Relaxed surfaces of Ni3Cu2Al5 (R-3m)

Miller indices refer to the conventional cell with roughly a = 4.1 Å, c = 25.1 Å. A slab's termination, or an adsorbate's site, needn't be the most stable one. Unless it was free, the lattice is the bulk crystal's, which may come from another functional.

A (11-20) slab (25 Al, 10 Cu and 15 Ni atoms), relaxed in r2SCAN:
50
Lattice="7.0878 0 0 2.3626 8.3724 0 0 0 22.3243" pbc="T T F"
Al 2.333 0.874 6.977
Al 7.118 2.543 6.991
Al 2.332 5.829 6.991
Al 7.117 7.498 6.977
Cu 4.73 1.655 7.054
Al 4.725 4.186 7.054
Cu 4.721 6.718 7.054
Ni 0 0 7.171
Ni 2.378 3.355 7.199
Ni 7.072 5.018 7.199
Ni 3.544 0 9.123
Al 5.903 0.855 9.086
Cu 1.194 1.655 9.113
Al 3.563 2.533 9.1
Al 1.181 4.186 9.117
Al 5.888 5.84 9.1
Cu 8.256 6.717 9.113
Al 3.548 7.517 9.086
Ni 5.911 3.363 9.15
Ni 3.539 5.01 9.15
Ni 0 0 11.162
Al 2.369 0.846 11.162
Cu 4.743 1.663 11.162
Al 7.105 2.539 11.162
Ni 2.377 3.364 11.162
Al 4.725 4.186 11.162
Ni 7.073 5.009 11.162
Al 2.346 5.833 11.162
Cu 4.708 6.71 11.162
Al 7.082 7.526 11.162
Ni 3.544 0 13.201
Al 5.903 0.855 13.238
Cu 1.194 1.655 13.211
Al 3.563 2.533 13.224
Ni 5.911 3.363 13.174
Al 1.181 4.186 13.208
Ni 3.539 5.01 13.174
Al 5.888 5.84 13.224
Cu 8.256 6.717 13.211
Al 3.548 7.517 13.238
Ni 2.378 3.355 15.126
Ni 7.072 5.018 15.126
Ni 0 0 15.153
Al 2.333 0.874 15.347
Cu 4.73 1.655 15.27
Al 7.118 2.543 15.333
Al 4.725 4.186 15.271
Al 2.332 5.829 15.333
Cu 4.721 6.718 15.27
Al 7.117 7.498 15.347

A (11-20) slab with H added as an adsorbate (25 Al, 10 Cu, 1 H and 15 Ni atoms), relaxed in r2SCAN with the first 30 atoms held:
51
Lattice="7.0878 0 0 2.3626 8.3724 0 0 0 22.3243" pbc="T T F"
Al 2.333 0.874 5.727
Al 7.118 2.543 5.741
Al 2.332 5.829 5.741
Al 7.117 7.498 5.727
Cu 4.73 1.655 5.804
Al 4.725 4.186 5.804
Cu 4.721 6.718 5.804
Ni 0 0 5.921
Ni 2.378 3.355 5.949
Ni 7.072 5.018 5.949
Al 5.903 0.855 7.836
Al 3.548 7.517 7.836
Ni 3.544 0 7.873
Cu 1.194 1.655 7.863
Al 3.563 2.533 7.85
Ni 5.911 3.363 7.9
Al 1.181 4.186 7.867
Ni 3.539 5.01 7.9
Al 5.888 5.84 7.85
Cu 8.256 6.717 7.863
Ni 0 0 9.912
Al 2.369 0.846 9.912
Cu 4.743 1.663 9.912
Al 7.105 2.539 9.912
Ni 2.377 3.364 9.912
Al 4.725 4.186 9.912
Ni 7.073 5.009 9.912
Al 2.346 5.833 9.912
Cu 4.708 6.71 9.912
Al 7.082 7.526 9.912
Ni 5.916 3.371 11.942
Al 1.181 4.185 11.909
Ni 3.534 5.007 11.944
Ni 3.542 0 11.968
Al 5.89 0.854 11.976
Cu 1.192 1.658 11.969
Al 3.556 2.537 11.988
Al 5.895 5.839 11.988
Cu 8.262 6.712 11.97
Al 3.56 7.522 11.973
Ni 2.306 3.406 13.905
Ni 7.143 4.963 13.904
Ni 2.362 8.369 13.888
Cu 4.712 1.649 14.026
Al 4.73 4.188 14.015
Cu 4.733 6.728 14.027
Al 2.324 0.881 14.098
Al 7.072 2.487 14.056
Al 2.38 5.886 14.056
Al 7.121 7.501 14.09
H 1.311 4.374 14.857

A (11-20) slab with H added as an adsorbate (25 Al, 10 Cu, 1 H and 15 Ni atoms), relaxed in r2SCAN with the first 30 atoms held:
51
Lattice="7.0878 0 0 2.3626 8.3724 0 0 0 22.3243" pbc="T T F"
Al 2.333 0.874 5.727
Al 7.118 2.543 5.741
Al 2.332 5.829 5.741
Al 7.117 7.498 5.727
Cu 4.73 1.655 5.804
Al 4.725 4.186 5.804
Cu 4.721 6.718 5.804
Ni 0 0 5.921
Ni 2.378 3.355 5.949
Ni 7.072 5.018 5.949
Al 5.903 0.855 7.836
Al 3.548 7.517 7.836
Ni 3.544 0 7.873
Cu 1.194 1.655 7.863
Al 3.563 2.533 7.85
Ni 5.911 3.363 7.9
Al 1.181 4.186 7.867
Ni 3.539 5.01 7.9
Al 5.888 5.84 7.85
Cu 8.256 6.717 7.863
Ni 0 0 9.912
Al 2.369 0.846 9.912
Cu 4.743 1.663 9.912
Al 7.105 2.539 9.912
Ni 2.377 3.364 9.912
Al 4.725 4.186 9.912
Ni 7.073 5.009 9.912
Al 2.346 5.833 9.912
Cu 4.708 6.71 9.912
Al 7.082 7.526 9.912
Al 5.909 0.861 11.938
Al 1.2 4.202 11.942
Ni 3.543 5.022 11.936
Ni 3.555 0.015 11.969
Cu 1.201 1.662 11.975
Al 3.575 2.542 11.969
Ni 5.933 3.356 11.958
Al 5.886 5.845 11.966
Cu 8.263 6.728 11.969
Al 3.549 7.531 11.998
Ni 7.022 0.068 13.942
Ni 2.405 3.368 13.875
Ni 7.088 5.021 13.863
Cu 4.754 1.656 14.019
Al 4.736 4.21 14.013
Cu 4.703 6.729 14.026
Al 2.354 0.88 14.09
Al 7.182 2.608 14.065
Al 2.33 5.845 14.091
Al 7.08 7.456 14.063
H 6.269 1.164 14.911

A (11-20) slab with H added as an adsorbate (25 Al, 10 Cu, 1 H and 15 Ni atoms), relaxed in r2SCAN with the first 30 atoms held:
51
Lattice="7.0878 0 0 2.3626 8.3724 0 0 0 22.3243" pbc="T T F"
Al 2.333 0.874 5.727
Al 7.118 2.543 5.741
Al 2.332 5.829 5.741
Al 7.117 7.498 5.727
Cu 4.73 1.655 5.804
Al 4.725 4.186 5.804
Cu 4.721 6.718 5.804
Ni 0 0 5.921
Ni 2.378 3.355 5.949
Ni 7.072 5.018 5.949
Al 5.903 0.855 7.836
Al 3.548 7.517 7.836
Ni 3.544 0 7.873
Cu 1.194 1.655 7.863
Al 3.563 2.533 7.85
Ni 5.911 3.363 7.9
Al 1.181 4.186 7.867
Ni 3.539 5.01 7.9
Al 5.888 5.84 7.85
Cu 8.256 6.717 7.863
Ni 0 0 9.912
Al 2.369 0.846 9.912
Cu 4.743 1.663 9.912
Al 7.105 2.539 9.912
Ni 2.377 3.364 9.912
Al 4.725 4.186 9.912
Ni 7.073 5.009 9.912
Al 2.346 5.833 9.912
Cu 4.708 6.71 9.912
Al 7.082 7.526 9.912
Al 3.565 2.535 11.929
Ni 3.552 5.003 11.943
Ni 3.54 0.014 11.987
Al 5.905 0.859 11.977
Cu 1.198 1.665 11.958
Ni 5.907 3.363 11.955
Al 1.195 4.184 11.971
Al 5.897 5.851 11.96
Cu 8.249 6.718 11.97
Al 3.536 7.516 11.976
Ni 7.06 0.006 13.9
Ni 2.467 3.301 13.923
Ni 7.077 5.026 13.876
Cu 4.721 1.652 14.017
Al 4.768 4.239 13.997
Cu 4.718 6.714 14.01
Al 2.282 0.82 14.062
Al 7.144 2.55 14.077
Al 2.328 5.837 14.071
Al 7.112 7.493 14.111
H 3.719 2.907 14.904

A (11-20) slab with H added as an adsorbate (25 Al, 10 Cu, 1 H and 15 Ni atoms), relaxed in r2SCAN with the first 30 atoms held:
51
Lattice="7.0878 0 0 2.3626 8.3724 0 0 0 22.3243" pbc="T T F"
Al 2.333 0.874 5.727
Al 7.118 2.543 5.741
Al 2.332 5.829 5.741
Al 7.117 7.498 5.727
Cu 4.73 1.655 5.804
Al 4.725 4.186 5.804
Cu 4.721 6.718 5.804
Ni 0 0 5.921
Ni 2.378 3.355 5.949
Ni 7.072 5.018 5.949
Al 5.903 0.855 7.836
Al 3.548 7.517 7.836
Ni 3.544 0 7.873
Cu 1.194 1.655 7.863
Al 3.563 2.533 7.85
Ni 5.911 3.363 7.9
Al 1.181 4.186 7.867
Ni 3.539 5.01 7.9
Al 5.888 5.84 7.85
Cu 8.256 6.717 7.863
Ni 0 0 9.912
Al 2.369 0.846 9.912
Cu 4.743 1.663 9.912
Al 7.105 2.539 9.912
Ni 2.377 3.364 9.912
Al 4.725 4.186 9.912
Ni 7.073 5.009 9.912
Al 2.346 5.833 9.912
Cu 4.708 6.71 9.912
Al 7.082 7.526 9.912
Ni 5.919 3.363 11.932
Ni 3.548 5.023 11.935
Ni 3.553 0.006 11.955
Al 5.921 0.857 11.974
Cu 1.211 1.682 11.981
Al 3.569 2.543 11.979
Al 1.19 4.197 11.965
Al 5.891 5.849 11.955
Cu 8.256 6.725 11.955
Al 3.554 7.535 11.969
Ni 2.395 3.381 13.942
Ni 7.045 5.034 13.869
Ni 2.38 8.369 13.899
Cu 4.759 1.633 13.994
Al 4.733 4.191 14.006
Cu 4.728 6.727 13.986
Al 2.343 0.87 14.096
Al 7.123 2.544 14.087
Al 2.329 5.847 14.063
Al 7.124 7.501 14.104
H 3.017 4.193 15.11

A (11-20) slab with CH3 added as an adsorbate (25 Al, 1 C, 10 Cu, 3 H and 15 Ni atoms), relaxed in r2SCAN with the first 30 atoms held:
54
Lattice="7.0878 0 0 2.3626 8.3724 0 0 0 22.3243" pbc="T T F"
Al 2.333 0.874 5.727
Al 7.118 2.543 5.741
Al 2.332 5.829 5.741
Al 7.117 7.498 5.727
Cu 4.73 1.655 5.804
Al 4.725 4.186 5.804
Cu 4.721 6.718 5.804
Ni 0 0 5.921
Ni 2.378 3.355 5.949
Ni 7.072 5.018 5.949
Al 5.903 0.855 7.836
Al 3.548 7.517 7.836
Ni 3.544 0 7.873
Cu 1.194 1.655 7.863
Al 3.563 2.533 7.85
Ni 5.911 3.363 7.9
Al 1.181 4.186 7.867
Ni 3.539 5.01 7.9
Al 5.888 5.84 7.85
Cu 8.256 6.717 7.863
Ni 0 0 9.912
Al 2.369 0.846 9.912
Cu 4.743 1.663 9.912
Al 7.105 2.539 9.912
Ni 2.377 3.364 9.912
Al 4.725 4.186 9.912
Ni 7.073 5.009 9.912
Al 2.346 5.833 9.912
Cu 4.708 6.71 9.912
Al 7.082 7.526 9.912
Cu 1.191 1.647 11.941
Al 3.543 2.535 11.923
Ni 5.906 3.359 11.905
Al 1.187 4.172 11.93
Ni 3.555 4.998 11.911
Al 5.906 0.838 12.005
Al 5.873 5.83 11.957
Cu 8.218 6.719 12.016
Al 3.516 7.518 12.01
Ni 5.918 8.362 12.04
Ni 7.071 4.996 13.826
Cu 4.636 1.723 13.931
Ni 2.384 3.298 13.856
Al 7.109 2.562 14.023
Al 4.731 4.184 14.03
Al 2.36 5.73 14.007
Cu 4.712 6.686 14.008
Ni 9.397 8.334 14.029
Al 2.275 0.841 14.078
Al 7.082 7.441 14.195
C 8.078 8.087 15.894
H 6.783 0.012 15.975
H 5.156 0.529 16.356
H 7.988 7.189 16.511

A (11-20) slab with CH3 added as an adsorbate (25 Al, 1 C, 10 Cu, 3 H and 15 Ni atoms), relaxed in r2SCAN with the first 30 atoms held:
54
Lattice="7.0878 0 0 2.3626 8.3724 0 0 0 22.3243" pbc="T T F"
Al 2.333 0.874 5.727
Al 7.118 2.543 5.741
Al 2.332 5.829 5.741
Al 7.117 7.498 5.727
Cu 4.73 1.655 5.804
Al 4.725 4.186 5.804
Cu 4.721 6.718 5.804
Ni 0 0 5.921
Ni 2.378 3.355 5.949
Ni 7.072 5.018 5.949
Al 5.903 0.855 7.836
Al 3.548 7.517 7.836
Ni 3.544 0 7.873
Cu 1.194 1.655 7.863
Al 3.563 2.533 7.85
Ni 5.911 3.363 7.9
Al 1.181 4.186 7.867
Ni 3.539 5.01 7.9
Al 5.888 5.84 7.85
Cu 8.256 6.717 7.863
Ni 0 0 9.912
Al 2.369 0.846 9.912
Cu 4.743 1.663 9.912
Al 7.105 2.539 9.912
Ni 2.377 3.364 9.912
Al 4.725 4.186 9.912
Ni 7.073 5.009 9.912
Al 2.346 5.833 9.912
Cu 4.708 6.71 9.912
Al 7.082 7.526 9.912
Cu 1.183 1.67 11.932
Al 3.554 2.536 11.945
Ni 5.913 3.362 11.892
Al 1.189 4.194 11.93
Ni 3.542 5.005 11.906
Al 3.543 7.515 11.935
Al 5.899 0.864 11.997
Al 5.887 5.833 11.974
Cu 8.218 6.75 12.06
Ni 5.937 8.347 12.107
Ni 7.105 4.983 13.832
Ni 2.412 8.347 13.849
Ni 2.377 3.355 13.853
Cu 4.687 1.709 13.96
Al 4.74 4.202 14.01
Cu 4.689 6.731 13.953
Al 2.291 0.905 14.067
Al 7.105 2.536 14.063
Al 2.367 5.8 14.064
Al 7.146 7.466 14.38
C 7.003 7.729 16.368
H 4.668 0.407 16.661
H 6.081 7.283 16.746
H 7.848 7.222 16.838

A (1 0 -1 10) slab (25 Al, 10 Cu and 15 Ni atoms), relaxed in r2SCAN:
50
Lattice="4.0921 0 0 0 14.4791 0 0 0 22.3921" pbc="T T F"
Al 0 1.492 7.012
Al 0 4.37 7.014
Al 0 10.156 7.024
Al 0 12.997 7.004
Cu 2.046 0 7.092
Al 0 7.185 7.079
Cu 2.046 8.677 7.074
Ni 2.046 2.905 7.225
Ni 2.046 5.795 7.24
Ni 2.046 11.575 7.209
Al 2.046 1.431 9.125
Al 2.046 4.367 9.128
Al 2.046 7.26 9.134
Al 2.046 10.103 9.144
Cu 0 11.582 9.137
Al 2.046 13.029 9.127
Cu 0 2.888 9.152
Ni 0 5.813 9.181
Ni 0 8.684 9.186
Ni 0 14.463 9.161
Al 0 1.436 11.194
Ni 2.046 2.891 11.196
Al 0 4.347 11.199
Cu 2.046 5.792 11.207
Al 0 7.266 11.181
Ni 2.046 8.699 11.18
Al 0 10.131 11.196
Ni 2.046 11.563 11.212
Al 0 12.996 11.212
Cu 2.046 14.47 11.185
Cu 0 2.894 13.24
Ni 0 5.799 13.231
Al 2.046 10.159 13.248
Ni 0 11.578 13.206
Ni 0 14.448 13.211
Al 2.046 1.416 13.264
Al 2.046 4.352 13.267
Al 2.046 7.233 13.266
Cu 0 8.68 13.255
Al 2.046 13.002 13.258
Ni 2.046 2.877 15.167
Ni 2.046 8.687 15.183
Ni 2.046 14.467 15.152
Cu 2.046 5.782 15.3
Cu 2.046 11.585 15.318
Al 0 13.076 15.313
Al 0 1.413 15.378
Al 0 4.29 15.38
Al 0 7.265 15.388
Al 0 10.106 15.368

A (1 0 -1 10) slab with H added as an adsorbate (50 Al, 20 Cu, 1 H and 30 Ni atoms), relaxed in r2SCAN with the first 60 atoms held:
101
Lattice="8.1843 0 0 0 14.4791 0 0 0 22.3921" pbc="T T F"
Cu 2.046 0 5.842
Cu 6.138 0 5.842
Al 0 1.492 5.762
Al 4.092 1.492 5.762
Al 0 4.37 5.764
Al 4.092 4.37 5.764
Al 0 7.185 5.829
Al 4.092 7.185 5.829
Cu 2.046 8.677 5.824
Cu 6.138 8.677 5.824
Al 0 10.156 5.774
Al 4.092 10.156 5.774
Al 0 12.997 5.754
Al 4.092 12.997 5.754
Ni 2.046 2.905 5.975
Ni 6.138 2.905 5.975
Ni 2.046 5.795 5.99
Ni 6.138 5.795 5.99
Ni 2.046 11.575 5.959
Ni 6.138 11.575 5.959
Al 2.046 1.431 7.875
Al 6.138 1.431 7.875
Cu 0 2.888 7.902
Cu 4.092 2.888 7.902
Al 2.046 4.367 7.878
Al 6.138 4.367 7.878
Ni 0 5.813 7.931
Ni 4.092 5.813 7.931
Al 2.046 7.26 7.884
Al 6.138 7.26 7.884
Ni 0 8.684 7.936
Ni 4.092 8.684 7.936
Al 2.046 10.103 7.894
Al 6.138 10.103 7.894
Cu 0 11.582 7.887
Cu 4.092 11.582 7.887
Al 2.046 13.029 7.877
Al 6.138 13.029 7.877
Ni 0 14.463 7.911
Ni 4.092 14.463 7.911
Al 0 1.436 9.944
Al 4.092 1.436 9.944
Ni 2.046 2.891 9.946
Ni 6.138 2.891 9.946
Al 0 4.347 9.949
Al 4.092 4.347 9.949
Al 0 7.266 9.931
Al 4.092 7.266 9.931
Ni 2.046 8.699 9.93
Ni 6.138 8.699 9.93
Al 0 10.131 9.946
Al 4.092 10.131 9.946
Cu 2.046 14.47 9.935
Cu 6.138 14.47 9.935
Cu 2.046 5.792 9.957
Cu 6.138 5.792 9.957
Ni 2.046 11.563 9.962
Ni 6.138 11.563 9.962
Al 0 12.996 9.962
Al 4.092 12.996 9.962
Al 2.05 1.408 12.03
Al 6.139 1.421 12
Cu 0.007 2.889 11.995
Cu 4.088 2.896 11.989
Al 6.14 4.349 12.015
Al 2.046 4.351 12.014
Ni 0.002 5.795 11.989
Ni 4.092 5.795 11.991
Al 2.045 7.233 12.011
Al 6.14 7.231 12.009
Cu 0.002 8.687 12.013
Cu 4.091 8.679 12.007
Al 2.048 10.154 11.994
Al 6.136 10.155 11.989
Ni 0.006 11.574 11.981
Ni 4.083 11.587 11.99
Al 2.043 13 11.963
Al 6.144 13.005 11.991
Ni 4.085 14.443 11.978
Ni 0.012 14.45 11.989
Ni 6.132 0.016 13.895
Ni 2.048 2.888 13.923
Ni 6.142 2.877 13.917
Ni 2.044 8.683 13.938
Ni 6.138 8.682 13.932
Ni 2.039 14.371 13.942
Cu 2.046 5.781 14.049
Cu 6.139 5.783 14.046
Al 4.16 13.082 14.034
Al 8.109 13.072 14.032
Al 0.008 1.414 14.136
Al 4.09 1.428 14.122
Al 0 4.289 14.132
Al 4.095 4.29 14.131
Al 0 7.265 14.14
Al 4.092 7.264 14.14
Al 4.089 10.086 14.123
Al 8.182 10.096 14.133
Cu 6.127 11.545 14.074
Cu 2.039 11.59 14.077
H 2.461 13.166 14.947

A (1 0 -1 10) slab with H added as an adsorbate (50 Al, 20 Cu, 1 H and 30 Ni atoms), relaxed in r2SCAN with the first 60 atoms held:
101
Lattice="8.1843 0 0 0 14.4791 0 0 0 22.3921" pbc="T T F"
Cu 2.046 0 5.842
Cu 6.138 0 5.842
Al 0 1.492 5.762
Al 4.092 1.492 5.762
Al 0 4.37 5.764
Al 4.092 4.37 5.764
Al 0 7.185 5.829
Al 4.092 7.185 5.829
Cu 2.046 8.677 5.824
Cu 6.138 8.677 5.824
Al 0 10.156 5.774
Al 4.092 10.156 5.774
Al 0 12.997 5.754
Al 4.092 12.997 5.754
Ni 2.046 2.905 5.975
Ni 6.138 2.905 5.975
Ni 2.046 5.795 5.99
Ni 6.138 5.795 5.99
Ni 2.046 11.575 5.959
Ni 6.138 11.575 5.959
Al 2.046 1.431 7.875
Al 6.138 1.431 7.875
Cu 0 2.888 7.902
Cu 4.092 2.888 7.902
Al 2.046 4.367 7.878
Al 6.138 4.367 7.878
Ni 0 5.813 7.931
Ni 4.092 5.813 7.931
Al 2.046 7.26 7.884
Al 6.138 7.26 7.884
Ni 0 8.684 7.936
Ni 4.092 8.684 7.936
Al 2.046 10.103 7.894
Al 6.138 10.103 7.894
Cu 0 11.582 7.887
Cu 4.092 11.582 7.887
Al 2.046 13.029 7.877
Al 6.138 13.029 7.877
Ni 0 14.463 7.911
Ni 4.092 14.463 7.911
Al 0 1.436 9.944
Al 4.092 1.436 9.944
Ni 2.046 2.891 9.946
Ni 6.138 2.891 9.946
Al 0 4.347 9.949
Al 4.092 4.347 9.949
Al 0 7.266 9.931
Al 4.092 7.266 9.931
Ni 2.046 8.699 9.93
Ni 6.138 8.699 9.93
Al 0 10.131 9.946
Al 4.092 10.131 9.946
Cu 2.046 14.47 9.935
Cu 6.138 14.47 9.935
Cu 2.046 5.792 9.957
Cu 6.138 5.792 9.957
Ni 2.046 11.563 9.962
Ni 6.138 11.563 9.962
Al 0 12.996 9.962
Al 4.092 12.996 9.962
Al 2.048 1.419 11.962
Al 6.131 1.415 11.998
Cu 0.003 2.889 12.006
Cu 4.085 2.899 12.001
Al 2.042 4.345 12.036
Al 6.137 4.354 12.007
Ni 0.001 5.791 11.99
Ni 4.084 5.787 11.995
Al 2.043 7.231 12.009
Al 6.134 7.229 12.01
Cu 4.089 8.681 12.008
Cu 8.18 8.68 12.009
Al 2.043 10.159 11.993
Al 6.135 10.159 11.994
Ni 0.001 11.58 11.962
Ni 4.085 11.582 11.966
Al 2.042 13.01 12.022
Al 6.135 13.001 11.997
Ni 4.082 14.45 11.991
Ni 0.003 14.459 11.987
Ni 2.044 0.072 13.931
Ni 6.139 2.9 13.912
Ni 2.041 8.686 13.931
Ni 6.133 8.686 13.929
Ni 6.137 14.442 13.898
Ni 2.042 2.791 13.953
Cu 6.131 5.777 14.049
Al 4.161 1.414 14.101
Al 8.104 1.41 14.109
Al 0.003 4.298 14.126
Al 4.076 4.286 14.133
Cu 2.042 5.804 14.057
Al 4.09 7.268 14.14
Al 8.176 7.267 14.141
Al 4.089 10.102 14.123
Al 8.176 10.102 14.123
Cu 2.041 11.562 14.076
Cu 6.131 11.587 14.067
Al 0.002 13.066 14.057
Al 4.077 13.074 14.068
H 1.752 1.414 14.894

A (1 0 -1 10) slab with CH3 added as an adsorbate (50 Al, 1 C, 20 Cu, 3 H and 30 Ni atoms), relaxed in r2SCAN with the first 60 atoms held:
104
Lattice="8.1843 0 0 0 14.4791 0 0 0 22.3921" pbc="T T F"
Cu 2.046 0 5.842
Cu 6.138 0 5.842
Al 0 1.492 5.762
Al 4.092 1.492 5.762
Al 0 4.37 5.764
Al 4.092 4.37 5.764
Al 0 7.185 5.829
Al 4.092 7.185 5.829
Cu 2.046 8.677 5.824
Cu 6.138 8.677 5.824
Al 0 10.156 5.774
Al 4.092 10.156 5.774
Al 0 12.997 5.754
Al 4.092 12.997 5.754
Ni 2.046 2.905 5.975
Ni 6.138 2.905 5.975
Ni 2.046 5.795 5.99
Ni 6.138 5.795 5.99
Ni 2.046 11.575 5.959
Ni 6.138 11.575 5.959
Al 2.046 1.431 7.875
Al 6.138 1.431 7.875
Cu 0 2.888 7.902
Cu 4.092 2.888 7.902
Al 2.046 4.367 7.878
Al 6.138 4.367 7.878
Ni 0 5.813 7.931
Ni 4.092 5.813 7.931
Al 2.046 7.26 7.884
Al 6.138 7.26 7.884
Ni 0 8.684 7.936
Ni 4.092 8.684 7.936
Al 2.046 10.103 7.894
Al 6.138 10.103 7.894
Cu 0 11.582 7.887
Cu 4.092 11.582 7.887
Al 2.046 13.029 7.877
Al 6.138 13.029 7.877
Ni 0 14.463 7.911
Ni 4.092 14.463 7.911
Al 0 1.436 9.944
Al 4.092 1.436 9.944
Ni 2.046 2.891 9.946
Ni 6.138 2.891 9.946
Al 0 4.347 9.949
Al 4.092 4.347 9.949
Al 0 7.266 9.931
Al 4.092 7.266 9.931
Ni 2.046 8.699 9.93
Ni 6.138 8.699 9.93
Al 0 10.131 9.946
Al 4.092 10.131 9.946
Cu 2.046 14.47 9.935
Cu 6.138 14.47 9.935
Cu 2.046 5.792 9.957
Cu 6.138 5.792 9.957
Ni 2.046 11.563 9.962
Ni 6.138 11.563 9.962
Al 0 12.996 9.962
Al 4.092 12.996 9.962
Ni 4.094 5.771 11.944
Ni 0 11.598 11.944
Al 2.051 1.409 12.009
Al 6.133 1.408 12.008
Cu 0 2.862 11.973
Cu 4.092 2.894 11.998
Al 2.037 4.333 11.989
Al 6.149 4.333 11.989
Al 2.063 7.229 12.026
Al 6.124 7.229 12.024
Cu 4.094 8.707 11.991
Al 2.029 10.169 11.967
Al 6.156 10.169 11.968
Ni 4.092 11.575 11.973
Al 2.048 13.01 12.001
Al 6.136 13.01 12.001
Ni 4.092 14.448 11.961
Ni 0 14.452 11.965
Ni 0.002 5.835 12.134
Cu 0.002 8.624 12.107
Ni 2.053 2.871 13.909
Ni 6.129 2.868 13.908
Ni 6.121 8.745 13.885
Ni 2.066 8.75 13.884
Ni 2.045 14.464 13.902
Ni 6.138 14.464 13.902
Cu 2.063 5.726 13.992
Cu 6.123 5.73 13.993
Al 0 1.407 14.128
Al 4.091 1.408 14.132
Al 8.181 4.234 14.095
Al 4.093 4.283 14.139
Al 4.093 7.257 14.109
Al 4.093 10.109 14.131
Al 8.181 10.163 14.091
Cu 2.056 11.591 14.056
Cu 6.127 11.594 14.056
Al 0 13.078 14.061
Al 4.091 13.088 14.062
Al 8.182 7.301 14.412
C 0.053 7.153 16.415
H 0.451 6.193 16.748
H 7.234 7.278 16.826
H 0.695 7.943 16.811
